Relaxed structures: Pbam Y4C5(010) on Pnma NiSi(011)

4 cells of Y4C5(010) on 3 of NiSi(011), with [100] along [01-1]; the film is strained by +4.7% and −1.2% in the plane and −0.4% along its normal. The learned potential PET-MAD placed the film on the substrate, for up to three pairs of terminations. DFT then relaxed up to 6 Å on each side of the interface, with the rest of the substrate held and the rest of the film rigid, and the same atoms of each slab alone.

The interface (40 C, 60 Ni, 60 Si and 32 Y atoms), relaxed in r2SCAN+rVV10:
192
Lattice="0 6.486 0 -15.3269 0 0 0 0 38.4" pbc="T T F"
Si -14.452 1.439 6.76
Si -9.343 1.439 6.76
Si -4.234 1.439 6.76
Si -13.646 4.678 6.751
Si -8.537 4.678 6.751
Si -3.428 4.678 6.751
Ni -12.773 0.145 7.483
Ni -7.664 0.145 7.483
Ni -2.555 0.145 7.483
Ni -10.219 3.39 7.482
Ni -5.11 3.39 7.482
Ni -0.001 3.39 7.482
Ni -12.841 2.756 7.729
Ni -7.732 2.756 7.729
Ni -2.623 2.756 7.729
Ni -15.257 5.998 7.722
Ni -10.148 5.998 7.722
Ni -5.039 5.998 7.722
Si -11.15 1.446 8.405
Si -6.041 1.446 8.405
Si -0.932 1.446 8.405
Si -11.84 4.692 8.402
Si -6.731 4.692 8.402
Si -1.622 4.692 8.402
Si -14.39 2.918 9.467
Si -9.281 2.918 9.467
Si -4.172 2.918 9.467
Si -13.709 6.159 9.466
Si -8.6 6.159 9.466
Si -3.491 6.159 9.466
Ni -12.72 1.607 10.2
Ni -7.611 1.607 10.2
Ni -2.502 1.607 10.2
Ni -10.27 4.851 10.2
Ni -5.161 4.851 10.2
Ni -0.052 4.851 10.2
Ni -15.3 1.036 10.527
Ni -10.191 1.036 10.527
Ni -5.082 1.036 10.527
Ni -12.798 4.28 10.53
Ni -7.689 4.28 10.53
Ni -2.58 4.28 10.53
Si -11.139 2.966 11.312
Si -6.03 2.966 11.312
Si -0.921 2.966 11.312
Si -11.85 6.21 11.31
Si -6.741 6.21 11.31
Si -1.632 6.21 11.31
Si -13.687 1.331 12.253
Si -8.578 1.331 12.253
Si -3.469 1.331 12.253
Si -14.413 4.574 12.253
Si -9.304 4.574 12.253
Si -4.195 4.574 12.253
Ni -10.259 0.033 13.029
Ni -5.15 0.033 13.029
Ni -0.041 0.033 13.029
Ni -12.731 3.276 13.029
Ni -7.622 3.276 13.029
Ni -2.513 3.276 13.029
Ni -15.286 2.69 13.38
Ni -10.177 2.69 13.38
Ni -5.068 2.69 13.38
Ni -12.813 5.933 13.38
Ni -7.704 5.933 13.38
Ni -2.595 5.933 13.38
Si -11.858 1.392 14.156
Si -6.749 1.392 14.156
Si -1.64 1.392 14.156
Si -11.132 4.635 14.156
Si -6.023 4.635 14.156
Si -0.914 4.635 14.156
Si -13.667 3.025 15.083
Si -8.555 2.988 15.129
Si -3.522 2.999 15.12
Si -9.279 6.232 15.113
Si -4.212 6.247 15.136
Si -14.396 6.263 15.082
Ni -0.018 1.717 15.83
Ni -10.225 1.713 15.931
Ni -2.537 4.945 15.875
Ni -12.725 4.971 15.867
Ni -5.173 1.683 15.959
Ni -7.65 4.877 16.006
Ni -12.793 1.128 16.191
Ni -7.726 1.087 16.215
Ni -15.244 4.383 16.157
Ni -10.146 4.353 16.238
Ni -2.636 1.127 16.255
Ni -5.134 4.299 16.293
Si -1.594 3.067 16.833
Si -11.839 3.073 16.929
Si -11.107 6.314 16.903
Si -0.919 6.305 16.92
Si -6.043 6.282 16.951
Si -6.807 2.914 17.21
Si -14.392 1.271 17.866
Si -3.469 4.343 17.955
Si -13.648 4.624 17.978
Si -9.272 1.34 18.121
Si -8.621 4.442 18.136
Si -4.264 1.241 18.185
Ni -15.293 3.292 18.478
Ni -2.535 6.289 18.508
Ni -12.685 0.024 18.595
Ni -7.623 6.418 18.57
Ni -10.365 3.231 18.732
Ni -2.231 2.337 18.842
Ni -5.265 3.233 18.847
Ni -5.063 5.68 18.831
Ni -12.877 2.636 18.86
Ni -10.273 5.821 18.901
Ni -15.308 5.961 18.954
Ni -7.752 2.576 19.511
Si -1.583 4.467 19.611
Si -11.902 4.544 19.842
Si -6.901 4.697 19.844
Si -11.308 1.454 19.863
Si -0.248 1.668 19.947
Si -3.753 2.743 20.332
Y -5.776 0.575 21.087
Y -9.166 0.093 21.209
Y -13.431 0.004 21.261
Y -2.174 0.181 21.277
C -11.336 1.452 21.712
C -7.674 1.895 21.655
C -0.006 1.634 21.765
C -3.833 1.94 21.934
Y -9.616 3.299 21.99
Y -13.365 3.186 22.068
Y -5.825 3.596 22.234
Y -1.758 3.359 22.302
C -5.724 5.939 23.407
C -13.399 5.385 23.529
C -9.487 5.491 23.5
C -1.946 5.75 23.512
Y -11.413 0.977 23.976
Y -7.618 1.151 23.982
Y -15.318 1.003 24.053
Y -3.844 1.14 24.126
C -9.585 2.643 24.332
C -13.336 2.558 24.37
C -5.765 2.789 24.499
C -1.857 2.713 24.551
C -5.737 5.91 24.739
C -13.38 5.863 24.772
C -9.529 5.904 24.762
C -1.89 5.871 24.834
Y -11.469 4.257 25.239
Y -3.808 4.357 25.249
Y -15.26 4.274 25.258
Y -7.668 4.333 25.261
C -5.74 2.232 25.709
C -13.366 2.453 25.693
C -9.554 2.507 25.652
C -1.872 2.184 25.762
Y -13.382 0.055 27.077
Y -9.55 0.055 27.077
Y -5.718 0.055 27.077
Y -1.887 0.055 27.077
C -15.299 5.002 27.623
C -11.467 5.002 27.623
C -7.635 5.002 27.623
C -3.804 5.002 27.623
Y -13.382 3.366 28.034
Y -9.551 3.366 28.034
Y -5.719 3.366 28.034
Y -1.887 3.366 28.034
C -13.372 1.282 29.385
C -9.541 1.282 29.385
C -5.709 1.282 29.385
C -1.877 1.282 29.385
Y -15.298 5.484 30.001
Y -11.466 5.484 30.001
Y -7.634 5.484 30.001
Y -3.802 5.484 30.001
C -13.383 3.85 30.406
C -9.551 3.85 30.406
C -5.719 3.85 30.406
C -1.887 3.85 30.406
C -13.381 0.592 30.511
C -9.549 0.592 30.511
C -5.717 0.592 30.511
C -1.886 0.592 30.511
Y -15.294 2.231 31.061
Y -11.463 2.231 31.061
Y -7.631 2.231 31.061
Y -3.799 2.231 31.061
C -13.372 3.681 31.686
C -9.54 3.681 31.686
C -5.708 3.681 31.686
C -1.877 3.681 31.686

The strained slab of Pbam Y4C5(010) alone (40 C and 32 Y atoms), relaxed in r2SCAN+rVV10:
72
Lattice="0 6.486 0 -15.3269 0 0 0 0 24" pbc="T T F"
Y -13.386 0.337 6.773
Y -9.557 0.348 6.77
Y -1.891 0.346 6.771
Y -5.723 0.353 6.769
C -15.304 1.76 7.243
C -11.47 1.76 7.243
C -7.64 1.773 7.247
C -3.806 1.772 7.247
Y -13.387 3.343 7.698
Y -9.555 3.349 7.71
Y -1.891 3.347 7.709
Y -5.722 3.351 7.713
C -13.386 5.812 8.966
C -9.554 5.82 8.959
C -5.723 5.826 8.954
C -1.892 5.819 8.959
Y -15.302 1.046 9.56
Y -11.471 1.046 9.56
Y -7.639 1.046 9.56
Y -3.807 1.046 9.561
C -13.386 2.708 9.97
C -9.556 2.71 9.986
C -5.722 2.713 9.99
C -1.889 2.71 9.985
C -9.556 5.848 10.296
C -5.722 5.846 10.293
C -1.889 5.849 10.297
C -13.386 5.856 10.303
Y -15.296 4.311 10.759
Y -11.476 4.312 10.758
Y -7.641 4.311 10.759
Y -3.804 4.311 10.759
C -13.386 2.232 11.205
C -9.555 2.204 11.208
C -5.722 2.197 11.211
C -1.89 2.205 11.208
Y -13.386 0.009 12.591
Y -9.554 0.009 12.591
Y -5.722 0.009 12.591
Y -1.89 0.009 12.591
C -15.302 4.957 13.138
C -11.471 4.957 13.138
C -7.639 4.957 13.138
C -3.807 4.957 13.138
Y -13.386 3.32 13.549
Y -9.554 3.32 13.549
Y -5.722 3.32 13.549
Y -1.891 3.32 13.549
C -13.376 1.237 14.9
C -9.544 1.237 14.9
C -5.712 1.237 14.9
C -1.881 1.237 14.9
Y -15.301 5.439 15.515
Y -11.469 5.439 15.515
Y -7.638 5.439 15.515
Y -3.806 5.439 15.515
C -13.386 3.805 15.921
C -9.554 3.805 15.921
C -5.723 3.805 15.921
C -1.891 3.805 15.921
C -13.384 0.546 16.026
C -9.553 0.546 16.026
C -5.721 0.546 16.026
C -1.889 0.546 16.026
Y -15.298 2.186 16.576
Y -11.466 2.186 16.576
Y -7.634 2.186 16.576
Y -3.802 2.186 16.576
C -13.376 3.636 17.201
C -9.544 3.636 17.201
C -5.712 3.636 17.201
C -1.88 3.636 17.201

The interface (40 C, 60 Ni, 60 Si and 32 Y atoms), relaxed in r2SCAN+rVV10:
192
Lattice="0 6.486 0 -15.3269 0 0 0 0 38.4" pbc="T T F"
Si -14.452 1.439 6.871
Si -9.343 1.439 6.871
Si -4.234 1.439 6.871
Si -13.646 4.678 6.862
Si -8.537 4.678 6.862
Si -3.428 4.678 6.862
Ni -12.773 0.145 7.594
Ni -7.664 0.145 7.594
Ni -2.555 0.145 7.594
Ni -10.219 3.39 7.593
Ni -5.11 3.39 7.593
Ni -0.001 3.39 7.593
Ni -12.841 2.756 7.84
Ni -7.732 2.756 7.84
Ni -2.623 2.756 7.84
Ni -15.257 5.998 7.833
Ni -10.148 5.998 7.833
Ni -5.039 5.998 7.833
Si -11.15 1.446 8.516
Si -6.041 1.446 8.516
Si -0.932 1.446 8.516
Si -11.84 4.692 8.513
Si -6.731 4.692 8.513
Si -1.622 4.692 8.513
Si -14.39 2.918 9.578
Si -9.281 2.918 9.578
Si -4.172 2.918 9.578
Si -13.709 6.159 9.577
Si -8.6 6.159 9.577
Si -3.491 6.159 9.577
Ni -12.72 1.607 10.311
Ni -7.611 1.607 10.311
Ni -2.502 1.607 10.311
Ni -10.27 4.851 10.312
Ni -5.161 4.851 10.312
Ni -0.052 4.851 10.312
Ni -15.3 1.036 10.638
Ni -10.191 1.036 10.638
Ni -5.082 1.036 10.638
Ni -12.798 4.28 10.642
Ni -7.689 4.28 10.642
Ni -2.58 4.28 10.642
Si -11.139 2.966 11.423
Si -6.03 2.966 11.423
Si -0.921 2.966 11.423
Si -11.85 6.21 11.421
Si -6.741 6.21 11.421
Si -1.632 6.21 11.421
Si -13.687 1.331 12.364
Si -8.578 1.331 12.364
Si -3.469 1.331 12.364
Si -14.413 4.574 12.364
Si -9.304 4.574 12.364
Si -4.195 4.574 12.364
Ni -10.259 0.033 13.14
Ni -5.15 0.033 13.14
Ni -0.041 0.033 13.14
Ni -12.731 3.276 13.14
Ni -7.622 3.276 13.14
Ni -2.513 3.276 13.14
Ni -15.286 2.69 13.491
Ni -10.177 2.69 13.491
Ni -5.068 2.69 13.491
Ni -12.813 5.933 13.491
Ni -7.704 5.933 13.491
Ni -2.595 5.933 13.491
Si -11.858 1.392 14.267
Si -6.749 1.392 14.267
Si -1.64 1.392 14.267
Si -11.132 4.635 14.267
Si -6.023 4.635 14.267
Si -0.914 4.635 14.267
Si -13.668 3.026 15.227
Si -8.58 3.014 15.232
Si -3.494 3.041 15.219
Si -9.299 6.246 15.235
Si -14.398 6.258 15.219
Si -4.21 6.275 15.223
Ni -10.249 1.709 16.027
Ni -5.165 1.734 16.019
Ni -0.023 1.731 15.998
Ni -2.539 4.981 15.979
Ni -12.728 4.944 16.063
Ni -7.65 4.927 16.058
Ni -12.806 1.119 16.302
Ni -7.716 1.138 16.325
Ni -2.616 1.153 16.307
Ni -15.264 4.381 16.328
Ni -10.176 4.353 16.367
Ni -5.097 4.365 16.357
Si -1.635 3.103 17.033
Si -6.044 6.32 17.026
Si -0.945 6.322 17.016
Si -11.114 6.303 17.071
Si -11.862 3.032 17.163
Si -6.765 3.051 17.23
Si -14.364 1.409 18.091
Si -9.261 1.379 18.108
Si -4.135 1.446 18.109
Si -3.454 4.591 18.116
Si -13.675 4.535 18.155
Si -8.59 4.586 18.212
Ni -12.728 0.031 18.679
Ni -2.49 0.035 18.78
Ni -7.558 0.092 18.761
Ni -0.065 3.301 18.791
Ni -10.325 3.279 18.86
Ni -5.201 3.372 18.936
Ni -2.542 2.764 19.038
Ni -15.285 5.915 18.956
Ni -5.056 5.926 18.964
Ni -10.245 5.867 19.134
Ni -12.802 2.715 19.328
Ni -7.757 2.651 19.45
Si -0.942 1.365 19.692
Si -11.106 1.309 19.787
Si -5.888 1.375 19.779
Si -6.799 4.853 19.981
Si -1.499 4.707 20.053
Si -12.069 4.872 20.089
C -8.334 1.947 21.068
C -12.316 1.76 21.153
C -5.106 1.345 21.383
C -0.886 1.325 21.459
Y -14.436 3.261 21.651
Y -2.975 2.985 21.817
Y -10.364 3.448 21.821
C -1.135 4.721 21.877
C -12.481 4.915 21.896
Y -6.498 3.24 22.145
C -8.587 1.626 22.299
C -12.631 1.724 22.449
C -4.742 1.411 22.644
Y -10.651 0.183 22.713
C -0.932 1.604 22.728
C -4.746 4.921 22.875
Y -2.78 6.347 22.938
Y -14.371 6.417 22.896
Y -6.739 6.416 22.863
C -8.913 5.033 23.072
C -12.403 4.628 23.224
C -0.961 4.605 23.22
C -4.505 3.959 23.707
C -8.206 4.139 23.68
Y -8.597 2.054 24.826
Y -12.485 2.206 24.78
Y -4.688 1.95 24.919
Y -0.96 2.118 24.909
C -10.605 0.622 25.208
C -2.805 0.446 25.333
C -6.735 0.476 25.271
C -14.338 0.561 25.268
Y -0.903 5.423 25.731
Y -12.434 5.491 25.696
Y -4.774 5.369 25.783
Y -8.647 5.464 25.768
C -12.441 3.096 27.145
C -8.609 3.096 27.145
C -4.777 3.096 27.145
C -0.946 3.096 27.145
Y -14.351 1.185 27.613
Y -10.519 1.185 27.613
Y -6.687 1.185 27.613
Y -2.855 1.185 27.613
C -12.44 6.085 28.091
C -8.609 6.085 28.091
C -4.777 6.085 28.091
C -0.945 6.085 28.091
C -12.433 2.786 28.439
C -8.602 2.786 28.439
C -4.77 2.786 28.439
C -0.938 2.786 28.439
Y -14.357 4.43 28.8
Y -10.526 4.43 28.8
Y -6.694 4.43 28.8
Y -2.862 4.43 28.8
C -12.449 6.206 29.425
C -8.618 6.206 29.425
C -4.786 6.206 29.425
C -0.954 6.206 29.425
Y -12.403 2.133 30.683
Y -8.572 2.133 30.683
Y -4.74 2.133 30.683
Y -0.908 2.133 30.683
C -14.369 3.757 31.098
C -10.537 3.757 31.098
C -6.706 3.757 31.098
C -2.874 3.757 31.098
Y -12.493 5.194 31.599
Y -8.662 5.194 31.599
Y -4.83 5.194 31.599
Y -0.998 5.194 31.599

The strained slab of Pbam Y4C5(010) alone (40 C and 32 Y atoms), relaxed in r2SCAN+rVV10:
72
Lattice="0 6.486 0 -15.3269 0 0 0 0 24" pbc="T T F"
C -12.437 1.574 6.777
C -8.605 1.573 6.777
C -4.774 1.573 6.777
C -0.942 1.574 6.777
Y -14.364 3.018 7.186
Y -10.533 3.018 7.187
Y -6.701 3.018 7.186
Y -2.869 3.018 7.187
C -12.454 4.534 7.796
C -8.621 4.535 7.797
C -4.79 4.535 7.798
C -0.958 4.534 7.796
C -12.465 1.293 8.037
C -8.633 1.293 8.037
C -4.801 1.293 8.037
C -0.97 1.293 8.037
Y -14.375 6.24 8.581
Y -10.543 6.24 8.581
Y -6.712 6.24 8.581
Y -2.88 6.24 8.581
C -12.459 4.26 9.074
C -8.627 4.26 9.074
C -4.795 4.259 9.074
C -0.963 4.26 9.074
Y -12.463 2.021 10.403
Y -8.632 2.021 10.403
Y -4.8 2.021 10.403
Y -0.968 2.021 10.403
C -14.377 0.405 10.861
C -10.545 0.405 10.861
C -6.713 0.405 10.861
C -2.882 0.405 10.861
Y -12.462 5.325 11.423
Y -8.63 5.325 11.423
Y -4.798 5.325 11.423
Y -0.966 5.325 11.423
C -12.466 3.017 12.752
C -8.634 3.017 12.752
C -4.803 3.017 12.752
C -0.971 3.017 12.752
Y -14.376 1.106 13.219
Y -10.544 1.106 13.219
Y -6.712 1.106 13.219
Y -2.881 1.106 13.219
C -12.466 6.006 13.698
C -8.634 6.006 13.698
C -4.802 6.006 13.698
C -0.971 6.006 13.698
C -12.459 2.708 14.046
C -8.627 2.708 14.046
C -4.795 2.708 14.046
C -0.964 2.708 14.046
Y -14.383 4.351 14.407
Y -10.551 4.351 14.407
Y -6.719 4.351 14.407
Y -2.888 4.351 14.407
C -12.475 6.127 15.031
C -8.643 6.127 15.031
C -4.811 6.127 15.031
C -0.98 6.127 15.031
Y -12.429 2.055 16.29
Y -8.597 2.055 16.29
Y -4.765 2.055 16.29
Y -0.934 2.055 16.29
C -14.394 3.679 16.705
C -10.563 3.679 16.705
C -6.731 3.679 16.705
C -2.899 3.679 16.705
Y -12.519 5.116 17.206
Y -8.687 5.116 17.206
Y -4.855 5.116 17.206
Y -1.024 5.116 17.206
